Relaxed structures from a DFT study of these cases:
- Sn on Ga's site with added F near the interface of amorphous Al2O3 on amorphous InGaZnO4
- Sn on Ga's site near the interface of amorphous Al2O3 on amorphous InGaZnO4

They can include metastable forms and reference structures, such as a clean host or a free molecule. Learned potentials proposed many of the starting structures, and made any amorphous part.

A periodic cell (Al52FGa19In20O158SnZn20), relaxed in HSE06:
271
Lattice="11 0 0 0 11 0 0 0 25.6374" pbc="T T T"
Ga 8.273 3.744 0.249
O 7.572 9.466 0.23
O 0.244 9.884 0.19
Zn 6.872 0.252 0.487
In 2.557 3.926 0.51
Zn 3.569 0.549 0.601
O 5.648 7.218 0.665
Ga 5.653 5.301 1.031
O 8.944 5.322 0.995
O 5.832 3.219 1.138
In 10.935 6.086 1.087
In 3.512 7.505 1.12
O 1.353 7.696 1.106
In 9.408 9.064 1.072
O 3.807 5.39 1.304
O 9.05 2.639 1.507
O 3.378 9.767 1.457
O 3.053 2.169 1.617
Zn 10.965 2.824 1.606
O 0.399 0.898 1.683
Zn 1.507 9.677 1.76
O 5.676 0.335 2.039
O 0.895 4.426 2.169
O 9.773 7.467 2.441
Ga 5.847 2.074 2.524
O 8.928 10.383 2.691
O 6.334 5.574 2.802
Zn 8.437 5.821 2.845
Ga 10.498 0.214 3.128
O 4.222 7.822 3.184
In 4.52 9.976 3.222
Ga 2.917 1.9 3.419
Zn 8.849 2.796 3.423
O 0.607 9.682 3.509
O 1.268 6.663 3.734
O 7.171 1.918 3.786
Ga 10.926 7.902 3.824
O 4.649 2.591 3.864
Zn 4.976 4.641 3.92
Ga 1.378 4.79 3.96
O 3.049 0.192 4.079
O 9.246 4.525 4.101
In 6.059 7.391 4.123
O 10.08 1.492 4.33
O 1.723 2.893 4.328
O 6.219 9.494 4.327
In 7.725 10.975 4.482
O 3.238 5.109 4.632
Zn 2.992 7.089 4.617
O 7.945 6.937 4.764
Zn 1.828 9.995 5.099
O 6.17 4.177 5.426
Ga 5.747 2.361 5.511
Zn 0.136 2.566 5.604
O 10.63 8.002 5.579
O 3.003 8.618 5.733
O 0.756 4.691 5.81
In 8.217 5.026 5.763
O 5.268 6.814 6.016
O 8.955 10.205 5.963
O 6.802 1.024 6.145
In 2.768 3.885 6.325
In 8.673 8.21 6.371
Zn 0.16 6.387 6.527
O 4.187 2.25 6.585
O 1.12 10.491 6.862
In 4.624 8.456 7.027
O 1.551 2.35 7.094
Zn 2.783 0.744 7.222
O 9.863 2.202 7.183
Zn 5.712 5.255 7.184
O 9.238 6.348 7.187
In 10.104 0.054 7.504
O 4.48 10.475 7.475
O 7.55 4.311 7.579
O 6.943 8.845 7.596
O 1.473 7.144 7.739
In 6.536 10.984 7.913
O 4.062 4.463 7.968
Ga 1.23 8.935 8.006
In 8.185 2.556 8.48
Ga 4.394 2.657 8.542
O 10.419 9.067 8.59
O 6.144 2.088 8.736
In 0.28 2.89 8.664
O 8.434 0.355 8.78
Zn 8.433 5.614 8.828
O 3.334 1.201 9.138
O 6.154 6.043 9.056
O 4.607 8.42 9.241
Zn 1.575 6.066 9.3
O 2.294 9.745 9.263
O 9.566 4.006 9.429
Ga 4.078 10.333 9.389
O 10.964 0.971 9.509
In 6.692 8.126 9.532
O 1.551 4.112 9.667
Ga 4.735 5.247 9.938
O 5.824 10.715 10.016
O 8.456 7.135 10.132
Zn 1.675 0.325 10.222
O 3.254 6.326 10.195
Ga 10.049 8.147 10.165
O 4.378 3.461 10.38
O 0.335 6.944 10.611
Zn 6.136 1.672 10.664
In 9.396 0.43 10.807
O 8.13 2.107 10.784
Ga 2.586 3.372 11.03
Sn 4.191 7.766 11.239
O 9.471 9.44 11.437
In 9.277 3.706 11.46
O 1.892 1.755 11.558
O 6.144 8.416 11.6
F 1.062 9.882 11.64
O 5.292 6.011 11.724
O 3.752 9.736 11.725
Zn 7.292 6.632 11.995
Zn 5.57 10.354 12.221
In 1.214 6.165 12.314
O 5.428 1.327 12.382
O 2.593 4.548 12.409
O 10.841 4.467 12.469
O 7.946 4.859 12.466
O 10.107 1.171 12.742
O 2.808 7.536 12.707
Ga 2.347 9.368 12.98
Ga 0.95 1.333 13.055
Zn 4.259 5.039 13.069
Ga 9.747 8.883 13.2
O 8.252 7.754 13.371
O 0.316 7.989 13.595
Ga 5.907 2.259 13.817
O 1.626 10.847 13.892
O 7.727 2.434 14.023
O 5.698 4.119 14.057
Al 7.875 4.241 14.104
O 6.331 10.174 14.146
Al 0.071 4.164 14.188
O 0.903 2.633 14.33
Ga 7.025 8.523 14.433
O 1.071 5.607 14.479
O 9.436 9.954 14.689
In 9.211 1.101 14.766
O 9.48 4.049 14.918
O 3.127 9.156 14.88
O 3.887 5.834 15.09
O 7.41 5.611 15.156
Al 0.587 7.208 15.171
O 5.617 7.527 15.292
O 5.261 1.55 15.427
Al 5.629 5.434 15.41
Al 3.704 7.609 15.527
Al 2.014 10.394 15.582
Al 6.122 0.008 15.709
O 2.956 3.448 15.809
Al 2.302 5.126 15.951
O 10.05 7.306 16.017
Al 1.309 2.506 16.111
O 2.032 7.08 16.175
O 7.886 8.368 16.209
O 0.52 9.563 16.247
O 7.766 0.363 16.251
O 2.18 0.983 16.279
Al 8.434 6.532 16.329
Al 9.706 9.088 16.29
O 10.401 1.881 16.37
Al 4.451 2.824 16.457
O 0.58 4.199 16.453
Al 9.736 3.575 16.731
O 5.573 4.216 16.76
O 5.443 9.789 16.781
Al 6.239 8.113 17.037
O 7.914 2.879 17.256
O 8.887 5.116 17.298
O 4.122 7.723 17.382
O 6.814 6.414 17.46
Al 7.145 4.44 17.625
O 2.689 10.133 17.597
Al 7.817 1.224 17.792
O 2.535 5.215 17.773
O 4.205 1.958 17.941
Al 4.178 9.403 17.925
Al 0.945 9.591 17.98
Al 2.564 1.047 18.126
O 1.454 2.498 18.077
Al 2.641 6.908 18.193
O 10.014 9.163 18.279
Al 1.089 4.311 18.431
O 6.406 0.551 18.642
O 10.217 3.454 18.554
O 1.284 8.005 18.59
O 9.258 0.847 18.748
Al 10.834 1.792 18.741
O 6.652 8.518 18.748
O 0.798 0.153 18.806
O 0.065 5.739 18.818
Al 9.403 5.029 19.191
Al 7.184 6.817 19.232
Al 10.663 7.405 19.236
O 8.922 6.878 19.328
O 7.386 4.775 19.369
Al 5.05 1.531 19.472
Al 9.422 10.306 19.581
O 4.494 9.39 19.665
O 3.273 0.855 19.849
Al 6.326 9.998 19.821
O 3.384 6.785 19.85
O 1.817 4.231 20.223
O 5.922 2.823 20.422
O 5.889 6.42 20.382
O 0.418 1.857 20.475
O 7.96 10.175 20.478
Al 0.938 0.139 20.705
Al 4.769 7.774 20.724
Al 6.088 4.64 20.785
O 2.042 9.726 20.831
O 5.514 0.391 20.879
O 9.722 4.725 20.917
Al 2.879 5.476 20.921
Al 3.696 10.482 20.946
O 0.054 7.474 20.957
O 10.411 10.287 21.003
Al 1.276 3.028 21.401
O 6.143 8.822 21.44
O 4.294 4.592 21.575
Al 1.627 8.139 21.738
Al 6.546 1.704 21.795
Al 0.008 5.78 21.776
O 3.57 8.202 22.007
O 1.778 6.257 22.065
Al 7.556 9.626 22.113
O 8.221 2.352 22.197
O 7.145 4.87 22.282
Al 8.827 4.212 22.363
O 0.955 0.396 22.508
O 2.642 2.45 22.452
O 0.415 3.981 22.584
O 3.804 10.923 22.719
Al 10.565 10.191 22.829
Al 4.072 3.408 22.884
O 6.948 0.113 22.966
O 9.014 9.061 22.953
O 5.567 2.481 23.07
O 9.74 5.942 23.054
O 0.717 8.805 23.237
Al 2.41 0.853 23.272
O 4.994 6.423 23.613
Al 4.105 7.882 23.639
Al 6.55 5.765 23.693
Al 9.244 7.456 23.749
Al 5.301 10.805 23.656
Al 8.681 1.725 23.808
O 9.947 0.504 24.121
O 9.29 3.535 24.139
O 7.543 7.17 24.186
O 5.335 9.118 24.219
Al 0.086 3.888 24.28
O 4.004 3.492 24.655
O 2.788 8.006 24.755
O 2.114 0.523 24.927
Al 5.674 2.672 24.96
Al 1.01 8.366 24.985
O 5.147 0.843 25.078
O 7.461 1.962 25.093
O 6.653 4.61 25.066
O 0.988 5.081 25.183
O 10.239 7.647 25.198
Al 6.524 8.227 25.198
O 0.521 2.527 25.293
Al 0.406 0.708 25.455

A periodic cell (Al52Ga20In20O158Zn20), relaxed in r2SCAN:
270
Lattice="11 0 0 0 11 0 0 0 25.6374" pbc="T T T"
O 7.562 9.478 0.229
O 0.259 9.889 0.219
Ga 8.257 3.724 0.265
In 2.546 3.922 0.504
Zn 6.854 0.248 0.553
Zn 3.584 0.509 0.643
O 5.667 7.185 0.651
O 8.937 5.308 1.01
Ga 5.668 5.294 1.075
In 10.925 6.096 1.117
In 3.54 7.498 1.116
O 1.354 7.686 1.12
In 9.394 9.065 1.089
O 5.854 3.223 1.167
O 3.813 5.373 1.33
O 3.353 9.743 1.523
O 3.067 2.164 1.611
O 9.019 2.632 1.562
Zn 10.93 2.839 1.62
O 0.397 0.926 1.709
Zn 1.482 9.631 1.812
O 5.621 0.319 2.092
O 0.886 4.419 2.168
Ga 5.81 2.067 2.549
O 9.688 7.461 2.512
O 8.874 10.436 2.654
O 6.376 5.581 2.861
Zn 8.408 5.779 2.859
Ga 10.454 0.239 3.119
O 4.306 7.752 3.165
In 4.445 9.925 3.347
Ga 2.889 1.913 3.406
Zn 8.811 2.816 3.474
O 0.51 9.671 3.524
O 1.175 6.663 3.721
O 7.133 1.928 3.845
O 4.617 2.617 3.884
Ga 10.827 7.901 3.912
Zn 5.01 4.654 3.96
Ga 1.358 4.802 3.951
O 2.964 0.225 4.108
O 9.257 4.542 4.156
O 1.691 2.91 4.333
O 6.212 9.48 4.344
O 10.04 1.481 4.371
In 6.056 7.395 4.35
Zn 2.957 7.091 4.452
In 7.702 10.933 4.487
O 3.228 5.124 4.567
O 7.933 6.954 5.062
Zn 1.715 10.021 5.099
O 3.046 8.705 5.446
Ga 5.769 2.327 5.501
O 6.182 4.158 5.495
Zn 0.114 2.598 5.585
O 10.712 8.008 5.704
O 0.8 4.725 5.854
In 8.287 5.014 5.889
O 9.003 10.153 5.914
O 6.724 0.911 6.16
O 5.134 6.815 6.191
In 2.783 3.832 6.252
O 4.172 2.17 6.56
Zn 0.305 6.411 6.59
In 8.78 8.206 6.67
O 1.081 10.503 6.895
O 1.505 2.321 7.084
O 9.768 2.36 7.119
Zn 2.82 0.718 7.184
In 4.016 8.179 7.233
Zn 5.69 5.258 7.272
In 10.045 0.217 7.357
O 9.445 6.256 7.365
O 4.279 10.254 7.613
O 7.514 4.368 7.703
O 1.841 7.337 7.725
O 3.977 4.456 7.894
O 7.093 8.829 7.851
In 6.391 10.859 7.925
Ga 1.096 9.022 8.093
In 8.102 2.543 8.531
Ga 4.37 2.69 8.498
O 10.294 8.924 8.548
In 0.24 3.035 8.611
O 8.384 0.342 8.685
O 6.073 1.987 8.694
Zn 8.49 5.571 8.965
O 3.312 1.222 9.121
O 6.119 6.046 9.146
Zn 1.801 6.099 9.244
O 10.873 1.042 9.384
O 4.458 8.313 9.463
O 2.055 9.785 9.464
O 9.534 3.923 9.55
Ga 3.927 10.186 9.56
O 1.603 4.147 9.691
In 6.549 8.103 9.702
Zn 1.634 0.579 9.996
O 5.705 10.641 10.094
Ga 4.835 5.29 10.205
Ga 10.061 8.037 10.184
O 4.46 3.464 10.338
O 8.414 7.12 10.262
O 3.253 6.251 10.488
O 0.458 6.927 10.537
In 9.312 0.357 10.665
Zn 6.021 1.653 10.652
O 7.995 1.993 10.766
Ga 2.689 3.327 11.011
Ga 4.137 7.729 11.422
O 9.795 9.462 11.418
O 1.895 1.738 11.496
In 9.381 3.373 11.598
O 3.478 9.656 11.714
O 5.458 6.038 11.846
O 5.904 8.523 11.943
Zn 7.493 6.409 11.997
In 1.426 5.97 12.163
Zn 5.218 10.488 12.245
O 5.169 1.438 12.343
O 10.924 4.409 12.447
O 8.023 4.658 12.423
O 2.762 4.356 12.498
O 10.09 1.32 12.55
O 2.965 7.373 12.891
Ga 0.936 1.351 12.983
Ga 2.306 9.15 13.111
Zn 4.344 5.1 13.171
Ga 9.766 8.902 13.214
O 8.248 7.805 13.259
O 0.481 8.142 13.494
Ga 6.607 8.5 13.746
O 1.48 10.757 13.736
Ga 5.853 2.239 13.784
O 7.694 2.33 13.941
O 6.28 10.281 14.031
O 5.8 4.1 14.098
Al 7.813 4.161 14.086
Al 0.092 4.156 14.202
O 0.889 2.578 14.305
O 1.129 5.602 14.351
O 9.518 10.022 14.643
In 9.218 1.133 14.772
O 9.456 3.932 14.861
O 3.121 9.213 14.88
Al 0.666 7.19 15.017
O 7.473 5.647 15.05
O 3.982 5.821 15.143
O 5.646 7.627 15.154
O 5.26 1.539 15.411
Al 5.727 5.492 15.5
Al 3.732 7.621 15.478
Al 1.946 10.435 15.493
Al 6.154 0.002 15.642
O 2.975 3.45 15.777
O 10.128 7.302 15.814
Al 2.337 5.137 15.914
Al 1.334 2.511 16.083
O 2.057 7.074 16.067
O 7.784 0.358 16.227
O 2.198 0.983 16.213
Al 8.498 6.576 16.207
Al 9.733 9.079 16.235
O 0.573 4.211 16.311
O 8.052 8.363 16.302
O 0.529 9.611 16.25
O 10.437 1.87 16.399
Al 4.471 2.819 16.434
Al 9.747 3.582 16.698
O 5.471 9.803 16.721
O 5.619 4.176 16.757
Al 6.39 8.211 16.901
O 7.963 2.87 17.227
O 8.895 5.149 17.225
O 6.735 6.415 17.33
O 4.099 7.731 17.324
Al 7.183 4.426 17.596
O 2.738 10.172 17.631
O 2.518 5.226 17.738
Al 7.828 1.21 17.774
O 4.211 1.963 17.925
Al 4.226 9.393 17.889
O 1.478 2.524 18.028
Al 0.998 9.605 17.977
Al 2.584 1.042 18.111
Al 2.68 6.914 18.182
O 10.086 9.145 18.316
O 10.248 3.486 18.515
Al 1.103 4.326 18.454
O 6.413 0.555 18.625
O 1.327 8.001 18.551
O 9.268 0.841 18.736
Al 10.843 1.797 18.688
O 6.648 8.536 18.683
O 0.825 0.181 18.786
O 0.069 5.764 18.786
Al 7.162 6.832 19.134
Al 9.409 5.064 19.164
Al 10.668 7.443 19.199
O 7.407 4.79 19.321
O 8.909 6.892 19.276
Al 5.059 1.546 19.461
Al 9.441 10.299 19.577
O 4.509 9.394 19.65
O 3.4 6.779 19.84
Al 6.34 9.997 19.796
O 3.278 0.89 19.862
O 1.821 4.243 20.221
O 5.901 6.427 20.33
O 0.419 1.883 20.443
O 5.946 2.835 20.409
O 7.971 10.165 20.465
Al 0.951 0.169 20.693
Al 4.781 7.778 20.711
Al 6.107 4.657 20.76
O 2.049 9.743 20.821
O 5.529 0.396 20.866
O 9.724 4.746 20.895
Al 2.89 5.485 20.926
O 0.06 7.494 20.931
Al 3.711 10.498 20.935
O 10.424 10.316 21.006
Al 1.274 3.031 21.403
O 6.154 8.813 21.433
O 4.31 4.599 21.565
Al 1.632 8.156 21.728
Al 6.556 1.705 21.79
Al 0.005 5.802 21.761
O 3.573 8.203 21.998
O 1.777 6.266 22.063
Al 7.565 9.622 22.105
O 8.236 2.35 22.199
O 7.157 4.875 22.267
Al 8.843 4.209 22.352
O 0.972 0.425 22.504
O 2.649 2.469 22.457
O 0.395 3.976 22.582
O 3.82 10.931 22.721
Al 10.577 10.211 22.829
Al 4.086 3.42 22.883
O 6.956 0.111 22.967
O 9.026 9.069 22.955
O 5.578 2.481 23.073
O 9.752 5.953 23.053
O 0.726 8.818 23.242
Al 2.429 0.866 23.283
O 4.992 6.41 23.593
Al 4.108 7.875 23.63
Al 6.553 5.756 23.692
Al 5.312 10.804 23.675
Al 8.684 1.717 23.819
Al 9.245 7.462 23.754
O 9.966 0.51 24.137
O 9.288 3.536 24.154
O 7.546 7.165 24.187
O 5.333 9.11 24.227
Al 0.081 3.904 24.287
O 4.011 3.494 24.659
O 2.795 8.01 24.759
O 2.134 0.527 24.944
Al 5.679 2.677 24.97
Al 1.016 8.371 24.994
O 5.152 0.84 25.104
O 7.467 1.952 25.115
O 6.65 4.591 25.063
O 0.98 5.112 25.181
O 10.232 7.655 25.218
Al 6.531 8.223 25.202
O 0.533 2.546 25.314
Al 0.425 0.715 25.477
